Relaxed structures from a DFT study of these cases:
- HfCl4 adsorbed on a full inhibitor layer of hexanethiol (bound by HexSH → C6H13S* + ½ H2; 6.1 per nm²) on bare Cu(111)
- the reaction HfCl4 → HfCl3* + Cl* at a full inhibitor layer of hexanethiol (bound by HexSH → C6H13S* + ½ H2; 6.1 per nm²) on bare Cu(111)
- the reaction [C6H13S]* + HfCl4 → Cl* + [C6H13S]HfCl3 at a full inhibitor layer of hexanethiol (bound by HexSH → C6H13S* + ½ H2; 6.1 per nm²) on bare Cu(111)
- HfCl4 adsorbed on a full inhibitor layer of hexanethiol (bound by HexSH → C6H13S* + ½ H2; 6.1 per nm²), less one molecule per cell, on bare Cu(111)
- the reaction [C6H13S]* + HfCl4 → Cl* + [C6H13S]HfCl3 at a full inhibitor layer of hexanethiol (bound by HexSH → C6H13S* + ½ H2; 6.1 per nm²), less one molecule per cell, on bare Cu(111)

They can include metastable forms and reference structures, such as a clean host or a free molecule. Learned potentials proposed many of the starting structures, and made any amorphous part.

A slab (C48Cl4Cu108H104HfS8), relaxed in r2SCAN+rVV10 with the first 54 atoms held:
273
Lattice="13.0813 0 0 -6.5407 11.3288 0 0 0 35" pbc="T T F"
Cu 2.907 0 6
Cu 7.267 0 6
Cu 11.628 0 6
Cu 0.727 1.259 6
Cu 5.087 1.259 6
Cu 9.448 1.259 6
Cu -1.454 2.518 6
Cu 2.907 2.518 6
Cu 7.267 2.518 6
Cu 0.727 3.776 6
Cu 5.087 3.776 6
Cu 9.448 3.776 6
Cu -1.454 5.035 6
Cu 2.907 5.035 6
Cu 7.267 5.035 6
Cu -3.634 6.294 6
Cu 0.727 6.294 6
Cu 5.087 6.294 6
Cu -1.454 7.553 6
Cu 2.907 7.553 6
Cu 7.267 7.553 6
Cu -3.634 8.811 6
Cu 0.727 8.811 6
Cu 5.087 8.811 6
Cu -5.814 10.07 6
Cu -1.453 10.07 6
Cu 2.907 10.07 6
Cu 1.454 0 8.055
Cu 5.814 0 8.055
Cu 10.174 0 8.055
Cu -0.727 1.259 8.055
Cu 3.634 1.259 8.055
Cu 7.994 1.259 8.055
Cu 1.454 2.518 8.055
Cu 5.814 2.518 8.055
Cu 10.174 2.518 8.055
Cu -0.727 3.776 8.055
Cu 3.634 3.776 8.055
Cu 7.994 3.776 8.055
Cu -2.907 5.035 8.055
Cu 1.454 5.035 8.055
Cu 5.814 5.035 8.055
Cu -0.727 6.294 8.055
Cu 3.634 6.294 8.055
Cu 7.994 6.294 8.055
Cu -2.907 7.553 8.055
Cu 1.454 7.553 8.055
Cu 5.814 7.553 8.055
Cu -5.087 8.811 8.055
Cu -0.727 8.811 8.055
Cu 3.634 8.811 8.055
Cu -2.907 10.07 8.055
Cu 1.454 10.07 8.055
Cu 5.814 10.07 8.055
Cu 6.521 1.225 10.105
Cu 10.875 1.238 10.119
Cu 2.163 1.251 10.096
Cu -0.01 2.513 10.096
Cu 4.363 2.516 10.107
Cu 8.735 2.5 10.103
Cu 2.172 3.752 10.138
Cu 6.529 3.768 10.11
Cu 10.898 3.762 10.134
Cu -0.019 5.026 10.104
Cu 4.339 5.008 10.098
Cu 8.695 5.018 10.108
Cu -2.189 6.289 10.095
Cu 2.168 6.274 10.073
Cu 6.551 6.282 10.096
Cu -0.007 7.535 10.144
Cu 4.365 7.516 10.078
Cu 8.72 7.535 10.137
Cu -2.196 8.805 10.096
Cu 2.15 8.798 10.092
Cu 6.537 8.797 10.075
Cu -4.37 10.065 10.103
Cu 0.005 10.067 10.118
Cu 4.362 10.073 10.09
Cu -2.191 11.311 10.133
Cu 2.171 11.316 10.103
Cu 6.535 11.312 10.143
Cu 0.757 1.282 12.138
Cu 7.253 2.521 12.067
Cu 11.591 2.502 12.146
Cu 0.662 3.747 12.147
Cu -1.418 5.066 12.143
Cu 2.942 5.075 12.14
Cu 5.074 6.296 12.106
Cu -1.508 7.526 12.136
Cu 7.196 7.532 12.141
Cu 2.928 7.561 12.083
Cu -3.598 8.84 12.146
Cu 5.049 8.787 12.083
Cu 2.921 10.023 12.095
Cu -1.443 10.086 12.145
Cu -3.702 11.301 12.138
Cu 7.268 0.001 12.207
Cu 9.426 1.248 12.208
Cu 5.141 1.296 12.155
Cu 2.912 2.524 12.152
Cu 9.37 3.735 12.152
Cu 5.062 3.79 12.197
Cu 7.252 5.054 12.201
Cu 0.754 6.301 12.158
Cu 9.422 6.284 12.152
Cu 0.813 8.819 12.191
Cu 7.228 10.04 12.159
Cu 5.016 11.247 12.189
S 3.668 1.168 13.893
S 12.373 1.195 13.887
S 1.497 4.93 13.909
S 10.206 4.952 13.894
S 8.043 8.712 13.913
S -0.711 8.761 13.886
S 8.397 0.541 14.112
S 5.894 4.877 14.071
H 6.54 1.968 14.738
H 8.068 2.861 14.73
H 4.042 6.319 14.679
H 5.579 7.203 14.68
C 7.593 1.923 15.034
C 5.09 6.274 14.99
H 10.65 2.197 15.225
H -0.172 6.046 15.244
H -5.168 10.714 15.245
H -0.7 10.746 15.231
H 2.047 2.295 15.267
H -0.909 3.103 15.325
H 3.62 3.117 15.292
H 8.559 5.983 15.304
H -3.018 6.924 15.263
H 1.372 6.91 15.282
H 6.395 9.81 15.29
H -2.25 9.887 15.336
C 3.125 2.145 15.367
C 11.729 2.105 15.364
C 0.908 5.923 15.358
C 9.649 5.918 15.371
C -5.6 9.717 15.362
C -1.164 9.767 15.37
C 7.721 1.719 16.531
C 5.195 6.09 16.493
H 3.03 0.416 16.638
H 11.598 0.381 16.632
C 3.49 1.411 16.643
C 12.084 1.364 16.639
H 0.818 4.209 16.644
H -1.883 5.138 16.637
C -2.975 5.238 16.646
C 1.281 5.204 16.64
H -4.068 8.938 16.644
C -5.16 9.039 16.645
H 0.397 9.009 16.628
C -0.697 9.084 16.641
H 0.083 1.177 16.66
H 4.573 1.244 16.67
H 9.71 4.217 16.678
H 2.364 5.031 16.655
H 7.525 8.017 16.668
H -1.078 8.056 16.661
H 7.265 0.762 16.813
H 8.781 1.64 16.803
H 4.728 5.142 16.788
H 6.249 6.015 16.788
H 3.48 7.324 16.911
H 4.998 8.194 16.91
H 6.012 2.936 17.016
H 7.522 3.809 17.007
C 4.529 7.253 17.225
C 7.067 2.856 17.305
C 11.684 2.132 17.897
C 3.054 2.172 17.89
H 1.967 2.332 17.86
H 10.601 2.304 17.9
H -0.936 3.128 17.877
H 3.502 3.174 17.882
C -3.41 6 17.893
C 0.87 5.966 17.893
H 8.579 6.113 17.89
H -0.208 6.163 17.87
H -3.005 7.02 17.859
H 1.353 6.951 17.9
C -5.606 9.785 17.897
C -1.154 9.815 17.901
H -2.247 9.913 17.888
H 6.382 9.868 17.906
H -5.229 10.815 17.867
H -0.762 10.839 17.9
C 4.601 7.13 18.74
C 7.172 2.689 18.813
H 5.651 7.052 19.05
H 6.714 1.735 19.109
H 8.229 2.608 19.1
H 4.128 6.19 19.054
H 3.002 0.449 19.178
H 11.607 0.427 19.211
H 0.087 1.22 19.156
H 4.515 1.323 19.221
C 12.088 1.414 19.178
C 3.427 1.461 19.183
H 0.709 4.247 19.177
H 9.682 4.314 19.23
H 2.292 4.985 19.178
H -1.887 5.188 19.179
C 1.22 5.218 19.173
C -2.976 5.324 19.187
H -1.099 8.076 19.162
H 7.603 8.07 19.191
H 2.896 8.369 19.174
H 0.37 9.028 19.203
C -5.134 9.111 19.179
H -4.038 9.058 19.179
C -0.725 9.107 19.179
H 4.418 9.23 19.166
H 5.467 3.904 19.285
H 6.984 4.775 19.279
C 3.947 8.291 19.48
C 6.52 3.828 19.582
C 2.968 2.2 20.432
C 11.745 2.185 20.445
H 1.888 2.38 20.369
H -0.89 3.185 20.391
C 0.861 5.988 20.435
C -3.382 6.095 20.436
H -0.211 6.214 20.421
H 1.365 6.961 20.417
H -2.998 7.119 20.37
C -5.61 9.819 20.439
C -1.209 9.794 20.449
H -2.298 9.905 20.407
H 6.378 9.877 20.427
H -5.261 10.857 20.417
H 10.662 2.347 20.49
H 3.433 3.192 20.451
H 8.607 6.189 20.459
H -0.808 10.814 20.485
C 4.039 8.144 20.992
Cl 8.59 0.218 21.06
C 6.619 3.665 21.092
H 3.542 7.23 21.328
H 5.081 8.089 21.317
H 6.13 2.742 21.417
H 7.665 3.621 21.411
H 3.573 8.985 21.509
H 6.147 4.494 21.624
H 0.214 1.311 21.688
C 3.296 1.458 21.719
C 12.216 1.486 21.712
C 1.214 5.249 21.718
C -2.899 5.443 21.724
H -1.218 8.022 21.704
C -0.822 9.041 21.715
C -5.145 9.148 21.723
H 2.79 0.49 21.762
H 11.736 0.507 21.824
H 4.367 1.263 21.795
H 0.7 4.286 21.776
H 9.811 4.42 21.807
H 2.287 5.047 21.772
H -1.808 5.393 21.76
H 7.57 8.119 21.785
H 0.266 8.96 21.807
H -4.053 9.106 21.777
H 2.998 2.03 22.601
H -1.084 2.076 22.604
H 0.939 5.828 22.602
H -3.238 5.993 22.605
H -1.204 9.535 22.61
H -5.502 9.682 22.606
Hf 8.399 0.537 23.337
Cl 6.194 0.667 23.981
Cl 9.423 2.495 23.98
Cl 2.861 10.1 24.418

A slab (C48Cu108H104S8), relaxed in r2SCAN+rVV10 with the first 54 atoms held:
268
Lattice="13.0813 0 0 -6.5407 11.3288 0 0 0 30" pbc="T T F"
Cu 2.907 0 6
Cu 7.267 0 6
Cu 11.628 0 6
Cu 0.727 1.259 6
Cu 5.087 1.259 6
Cu 9.448 1.259 6
Cu -1.454 2.518 6
Cu 2.907 2.518 6
Cu 7.267 2.518 6
Cu 0.727 3.776 6
Cu 5.087 3.776 6
Cu 9.448 3.776 6
Cu -1.454 5.035 6
Cu 2.907 5.035 6
Cu 7.267 5.035 6
Cu -3.634 6.294 6
Cu 0.727 6.294 6
Cu 5.087 6.294 6
Cu -1.454 7.553 6
Cu 2.907 7.553 6
Cu 7.267 7.553 6
Cu -3.634 8.811 6
Cu 0.727 8.811 6
Cu 5.087 8.811 6
Cu -5.814 10.07 6
Cu -1.453 10.07 6
Cu 2.907 10.07 6
Cu 1.454 0 8.056
Cu 5.814 0 8.056
Cu 10.174 0 8.056
Cu -0.727 1.259 8.056
Cu 3.634 1.259 8.056
Cu 7.994 1.259 8.056
Cu 1.454 2.518 8.056
Cu 5.814 2.518 8.056
Cu 10.174 2.518 8.056
Cu -0.727 3.776 8.056
Cu 3.634 3.776 8.056
Cu 7.994 3.776 8.056
Cu -2.907 5.035 8.056
Cu 1.454 5.035 8.056
Cu 5.814 5.035 8.056
Cu -0.727 6.294 8.056
Cu 3.634 6.294 8.056
Cu 7.994 6.294 8.056
Cu -2.907 7.553 8.056
Cu 1.454 7.553 8.056
Cu 5.814 7.553 8.056
Cu -5.087 8.811 8.056
Cu -0.727 8.811 8.056
Cu 3.634 8.811 8.056
Cu -2.907 10.07 8.056
Cu 1.454 10.07 8.056
Cu 5.814 10.07 8.056
Cu 6.522 1.224 10.106
Cu 10.874 1.237 10.119
Cu 2.164 1.252 10.096
Cu -0.009 2.514 10.095
Cu 4.364 2.516 10.108
Cu 8.735 2.499 10.104
Cu 2.172 3.752 10.138
Cu 6.53 3.766 10.111
Cu 10.897 3.762 10.134
Cu -0.019 5.026 10.105
Cu 4.339 5.007 10.099
Cu 8.694 5.017 10.108
Cu -2.189 6.288 10.095
Cu 2.168 6.273 10.073
Cu 6.552 6.281 10.097
Cu -0.008 7.534 10.143
Cu 4.365 7.515 10.077
Cu 8.72 7.535 10.137
Cu -2.196 8.805 10.095
Cu 2.15 8.797 10.091
Cu 6.537 8.797 10.075
Cu -4.37 10.066 10.104
Cu 0.005 10.067 10.117
Cu 4.362 10.072 10.089
Cu -2.191 11.311 10.133
Cu 2.171 11.315 10.104
Cu 6.536 11.312 10.143
Cu 0.76 1.283 12.137
Cu 7.254 2.519 12.069
Cu 11.592 2.501 12.144
Cu 0.662 3.747 12.149
Cu -1.42 5.064 12.145
Cu 2.942 5.074 12.14
Cu 5.074 6.295 12.105
Cu -1.51 7.524 12.134
Cu 7.196 7.532 12.14
Cu 2.929 7.559 12.083
Cu -3.599 8.84 12.147
Cu 5.049 8.785 12.083
Cu 2.922 10.021 12.095
Cu -1.443 10.085 12.142
Cu -3.7 11.302 12.139
Cu 7.269 0 12.21
Cu 9.426 1.247 12.211
Cu 5.142 1.295 12.157
Cu 2.914 2.525 12.153
Cu 9.371 3.733 12.152
Cu 5.063 3.79 12.199
Cu 7.252 5.054 12.203
Cu 0.753 6.299 12.159
Cu 9.419 6.285 12.151
Cu 0.814 8.818 12.189
Cu 7.229 10.039 12.16
Cu 5.016 11.245 12.186
S 3.667 1.172 13.897
S 12.378 1.192 13.882
S 1.498 4.93 13.913
S 10.199 4.96 13.896
S 8.044 8.712 13.915
S -0.712 8.757 13.88
S 8.404 0.528 14.117
S 5.904 4.861 14.075
H 8.075 2.845 14.742
H 4.052 6.308 14.674
H 5.591 7.188 14.678
H 6.549 1.951 14.753
C 7.602 1.907 15.046
C 5.099 6.261 14.989
H 10.66 2.195 15.223
H -0.175 6.052 15.238
H -5.158 10.721 15.239
H -0.701 10.737 15.231
H 2.044 2.296 15.271
H -0.902 3.111 15.306
H 3.614 3.123 15.294
H 8.561 5.998 15.311
H -3.013 6.933 15.265
H 1.372 6.908 15.287
H 6.403 9.819 15.295
H -2.258 9.89 15.319
C 3.123 2.149 15.371
C 11.742 2.11 15.355
C 0.904 5.923 15.359
C 9.651 5.929 15.374
C -5.591 9.725 15.363
C -1.174 9.76 15.362
C 7.733 1.705 16.545
C 5.197 6.083 16.493
H 3.031 0.423 16.646
H 11.637 0.388 16.625
C 3.491 1.418 16.647
C 12.107 1.379 16.632
H 0.792 4.213 16.647
H -1.88 5.15 16.64
C -2.972 5.248 16.649
C 1.265 5.203 16.643
H -4.054 8.956 16.646
H 0.371 8.976 16.622
C -5.147 9.053 16.648
C -0.721 9.071 16.634
H 0.109 1.208 16.655
H 4.574 1.25 16.67
H 9.715 4.226 16.679
H 2.346 5.02 16.663
H 7.541 8.03 16.676
H -1.122 8.051 16.657
H 7.276 0.75 16.832
H 8.792 1.629 16.817
H 4.725 5.139 16.791
H 6.25 6.007 16.793
H 3.485 7.328 16.888
H 5.008 8.189 16.895
H 6.025 2.93 17.004
H 7.534 3.799 16.995
C 4.531 7.253 17.213
C 7.077 2.851 17.306
C 11.687 2.141 17.885
C 3.062 2.181 17.896
H 1.976 2.345 17.871
H 10.601 2.294 17.878
H -0.952 3.145 17.869
H 3.515 3.181 17.886
C -3.41 6.005 17.899
C 0.857 5.971 17.895
H 8.579 6.114 17.895
H -0.218 6.19 17.863
H 1.359 6.946 17.905
H -3.007 7.026 17.87
C -5.595 9.803 17.897
C -1.162 9.818 17.889
H -2.252 9.939 17.88
H 6.392 9.875 17.908
H -5.229 10.836 17.861
H -0.751 10.835 17.877
C 4.585 7.147 18.731
C 7.16 2.723 18.819
H 6.689 1.784 19.139
H 8.211 2.65 19.129
H 4.101 6.216 19.051
H 5.631 7.066 19.055
H 2.885 8.403 19.117
H 4.412 9.255 19.112
H 11.668 0.417 19.174
H 2.998 0.461 19.187
H 0.097 1.303 19.19
H 4.524 1.314 19.214
C 12.088 1.432 19.171
C 3.438 1.467 19.187
H 5.453 3.965 19.195
H 0.647 4.26 19.185
H 9.693 4.308 19.221
H 6.973 4.826 19.19
H 2.248 4.96 19.187
H -1.884 5.199 19.185
C 1.183 5.219 19.178
C -2.975 5.323 19.19
H -1.179 8.113 19.2
H 7.634 8.096 19.199
H 0.347 8.97 19.169
C -5.116 9.141 19.182
H -4.018 9.102 19.185
C -0.74 9.119 19.174
C 3.93 8.326 19.44
C 6.496 3.898 19.526
C 3.002 2.211 20.442
C 11.643 2.165 20.43
H 10.551 2.26 20.421
H 1.923 2.4 20.394
H -1.051 3.19 20.405
C 0.84 6.003 20.436
C -3.393 6.076 20.445
H -0.226 6.254 20.424
H 1.367 6.963 20.415
H -3.017 7.105 20.392
C -5.602 9.848 20.439
C -1.14 9.878 20.432
H 6.385 9.89 20.427
H -2.22 10.061 20.416
H -5.268 10.891 20.417
H -0.672 10.87 20.415
H 3.477 3.199 20.455
H 8.595 6.161 20.465
C 6.549 3.813 21.043
C 3.998 8.215 20.956
H 3.496 7.31 21.308
H 5.035 8.168 21.299
H 6.044 2.913 21.404
H 7.582 3.776 21.398
H 3.524 9.07 21.445
H 6.067 4.675 21.51
C 3.336 1.468 21.729
C 12.089 1.481 21.714
C 1.179 5.258 21.72
C -2.908 5.419 21.731
C -5.128 9.183 21.724
C -0.762 9.155 21.717
H 2.832 0.499 21.768
H 11.685 0.467 21.78
H 4.409 1.277 21.805
H 0.097 1.401 21.76
H 0.647 4.304 21.776
H 9.8 4.396 21.815
H 2.248 5.036 21.775
H -1.817 5.368 21.76
H -1.244 8.175 21.774
H 7.592 8.153 21.789
H 0.318 8.99 21.772
H -4.036 9.147 21.771
H 3.034 2.038 22.61
H 11.757 2.031 22.597
H 0.913 5.841 22.604
H -3.241 5.971 22.612
H -5.483 9.718 22.607
H -1.059 9.724 22.6

A slab (C48Cl4Cu108H104HfS8), relaxed in r2SCAN+rVV10 with the first 54 atoms held:
273
Lattice="13.0813 0 0 -6.5407 11.3288 0 0 0 35" pbc="T T F"
Cu 2.907 0 6
Cu 7.267 0 6
Cu 11.628 0 6
Cu 0.727 1.259 6
Cu 5.087 1.259 6
Cu 9.448 1.259 6
Cu -1.454 2.518 6
Cu 2.907 2.518 6
Cu 7.267 2.518 6
Cu 0.727 3.776 6
Cu 5.087 3.776 6
Cu 9.448 3.776 6
Cu -1.454 5.035 6
Cu 2.907 5.035 6
Cu 7.267 5.035 6
Cu -3.634 6.294 6
Cu 0.727 6.294 6
Cu 5.087 6.294 6
Cu -1.454 7.553 6
Cu 2.907 7.553 6
Cu 7.267 7.553 6
Cu -3.634 8.811 6
Cu 0.727 8.811 6
Cu 5.087 8.811 6
Cu -5.814 10.07 6
Cu -1.453 10.07 6
Cu 2.907 10.07 6
Cu 1.454 0 8.055
Cu 5.814 0 8.055
Cu 10.174 0 8.055
Cu -0.727 1.259 8.055
Cu 3.634 1.259 8.055
Cu 7.994 1.259 8.055
Cu 1.454 2.518 8.055
Cu 5.814 2.518 8.055
Cu 10.174 2.518 8.055
Cu -0.727 3.776 8.055
Cu 3.634 3.776 8.055
Cu 7.994 3.776 8.055
Cu -2.907 5.035 8.055
Cu 1.454 5.035 8.055
Cu 5.814 5.035 8.055
Cu -0.727 6.294 8.055
Cu 3.634 6.294 8.055
Cu 7.994 6.294 8.055
Cu -2.907 7.553 8.055
Cu 1.454 7.553 8.055
Cu 5.814 7.553 8.055
Cu -5.087 8.811 8.055
Cu -0.727 8.811 8.055
Cu 3.634 8.811 8.055
Cu -2.907 10.07 8.055
Cu 1.454 10.07 8.055
Cu 5.814 10.07 8.055
Cu 2.16 1.234 10.092
Cu 6.523 1.254 10.09
Cu 10.892 1.252 10.094
Cu -0.014 2.497 10.066
Cu 4.354 2.499 10.082
Cu 8.715 2.523 10.118
Cu 2.194 3.741 10.125
Cu 6.521 3.778 10.096
Cu 10.894 3.762 10.121
Cu -0.001 5.044 10.096
Cu 4.321 5.034 10.111
Cu 8.706 5.028 10.115
Cu -2.181 6.302 10.113
Cu 2.177 6.281 10.1
Cu 6.522 6.293 10.118
Cu 0.008 7.537 10.145
Cu 4.355 7.518 10.098
Cu 8.711 7.532 10.123
Cu -2.18 8.786 10.118
Cu 2.155 8.809 10.141
Cu 6.52 8.796 10.077
Cu -4.368 10.054 10.091
Cu 0.016 10.075 10.122
Cu 4.344 10.067 10.128
Cu -2.198 11.315 10.097
Cu 2.18 11.319 10.097
Cu 6.539 11.304 10.125
Cu 9.497 1.218 12.098
Cu 0.735 1.262 12.123
Cu 5.094 1.251 12.124
Cu 7.167 2.599 12.102
Cu 0.703 3.74 12.059
Cu 4.934 3.728 12.1
Cu -1.384 5.04 12.108
Cu 7.211 7.524 12.132
Cu 2.864 7.567 12.113
Cu -3.572 8.825 12.143
Cu 5.064 8.795 12.084
Cu 7.24 10.037 12.142
Cu -1.435 10.09 12.087
Cu -3.706 11.264 12.141
Cu 7.264 0.058 12.18
Cu -1.457 2.526 12.154
Cu 2.859 2.463 12.182
Cu 9.418 3.748 12.178
Cu 2.828 4.976 12.203
Cu 7.288 5.089 12.151
Cu 5.047 6.203 12.198
Cu -3.621 6.33 12.162
Cu 0.752 6.277 12.204
Cu -1.423 7.562 12.215
Cu 2.87 10.056 12.201
Cu 5.047 11.267 12.171
Cu 0.722 8.871 12.261
S 8.056 1.584 13.844
S 3.609 1.057 13.918
S 12.306 1.223 13.913
S 5.961 4.436 13.906
S 10.076 5.045 13.911
S 7.947 8.701 13.904
Cl 4.44 7.636 14.061
S 1.815 5.763 14.238
S -0.384 8.218 14.246
H 0.459 3.879 14.573
H -2.438 9.393 14.645
Cl 3.07 10.303 14.754
H 6.051 9.733 15.009
H -0.374 5.334 15.131
H 6.141 1.601 15.245
H 1.685 1.791 15.168
H 10.377 1.898 15.181
H 8.093 4.648 15.184
C 0.572 4.786 15.177
Hf 2.09 8.169 15.223
H 0.324 11.307 15.184
C 7.076 1.04 15.31
H 8.634 6.329 15.333
C -1.602 9.132 15.298
C 7.071 9.512 15.326
C 2.759 1.813 15.378
C 11.448 1.932 15.397
H 3.086 2.854 15.42
H 4.226 5.222 15.376
C 8.96 5.286 15.366
H -1.332 2.98 15.451
C 5.287 5.023 15.52
H -5.487 10.458 15.487
H -1.121 10.047 15.636
H 5.78 5.972 15.725
H -2.864 7.628 16.159
H 6.522 7.719 16.365
H 2.746 0.013 16.545
H 4.979 3.112 16.472
C -2.027 8.257 16.473
C 7.119 8.618 16.548
H 11.385 0.16 16.601
H 8.711 0.649 16.628
C 3.116 1.04 16.637
C 7.825 1.29 16.604
H 8.18 2.327 16.636
C 0.992 4.45 16.602
H -0.176 1.026 16.689
H 4.206 0.956 16.716
C 11.819 1.163 16.65
H 6.589 3.765 16.686
H 9.818 3.851 16.7
C 5.53 4.04 16.652
H 2.084 4.401 16.662
C 9.662 4.932 16.659
H -2.425 5.389 16.68
H -1.207 7.579 16.721
H 8.149 8.284 16.707
H 0.637 3.436 16.813
Cl 3.431 7.318 17.036
Cl 0.955 9.173 17.086
H 0.819 6.398 17.541
H 6.449 0.036 17.668
H -0.62 5.398 17.668
C 0.475 5.37 17.698
C -2.38 9.051 17.739
H -3.442 9.319 17.748
H 5.548 9.54 17.698
H -1.832 10 17.737
C 6.957 0.991 17.822
H 1.48 1.784 17.834
H 7.825 5.101 17.79
C 6.614 9.314 17.807
C 2.568 1.682 17.908
H 6.175 1.746 17.914
C 11.354 1.869 17.921
H 10.27 2.013 17.885
C 8.876 5.395 17.882
H 8.875 6.49 17.913
H 7.128 10.278 17.92
H 2.957 2.703 17.996
H -1.289 2.875 17.965
C 5.111 4.66 17.985
H 4.035 4.86 17.966
H 5.578 5.648 18.071
H 8.624 0.255 18.96
H -2.462 7.296 18.997
H 6.314 7.521 18.964
H -0.931 8.142 19.017
C -2.016 8.297 19.014
C 7.758 0.913 19.114
H 2.024 4.849 19.095
C 0.928 4.892 19.072
H 7.903 8.238 19.148
C 6.836 8.481 19.063
H -4.097 11.238 19.124
H 11.221 0.123 19.169
H 3.985 0.731 19.219
H -0.292 0.896 19.198
C 2.902 0.905 19.172
C 11.712 1.103 19.188
H 4.948 2.879 19.201
H 9.305 3.752 19.195
H 0.584 3.86 19.224
C 5.448 3.854 19.23
C 9.442 4.839 19.182
H -2.553 4.997 19.209
H 6.525 3.641 19.261
H 8.162 1.904 19.359
H 0.052 10.711 20.046
H 0.84 6.772 20.104
C 0.437 5.76 20.222
H -0.652 5.86 20.158
H -2.074 10.055 20.24
C 6.944 0.392 20.289
C -2.428 9.021 20.289
H -3.521 9.087 20.338
C 6.377 9.182 20.335
H 5.298 9.359 20.274
H 6.047 1.011 20.412
C 2.445 1.615 20.441
H 1.37 1.815 20.374
H 7.724 5.342 20.371
C 8.813 5.447 20.427
H 9.004 6.525 20.436
H 6.842 10.174 20.382
C 11.322 1.843 20.461
H 10.242 2.018 20.451
H 2.923 2.6 20.494
H -1.294 2.837 20.458
C 5.04 4.584 20.504
H 3.957 4.755 20.486
H 5.494 5.581 20.504
H -0.797 8.354 21.548
H 2.079 11.065 21.495
C 7.73 0.364 21.591
C 0.817 5.2 21.585
H -2.228 7.332 21.644
H 6.243 7.42 21.599
C -1.89 8.367 21.554
C 6.703 8.411 21.607
C 2.74 0.826 21.708
C 11.7 1.1 21.735
H 0.405 4.196 21.725
C 9.327 4.821 21.715
H 1.903 5.125 21.692
H 7.782 8.27 21.718
H -4.312 11.188 21.699
H 11.226 0.116 21.769
H 3.811 0.624 21.807
H -0.301 0.944 21.799
H 4.954 2.851 21.807
H 6.511 3.677 21.811
C 5.43 3.835 21.769
H 9.086 3.755 21.757
H -2.666 4.909 21.789
H 8.063 1.368 21.87
H 0.446 5.83 22.396
H -2.214 8.902 22.449
H 0.591 11.301 22.416
H 6.344 8.937 22.494
H 2.419 1.367 22.601
H 11.389 1.651 22.624
H 8.891 5.296 22.596
H 5.138 4.38 22.669
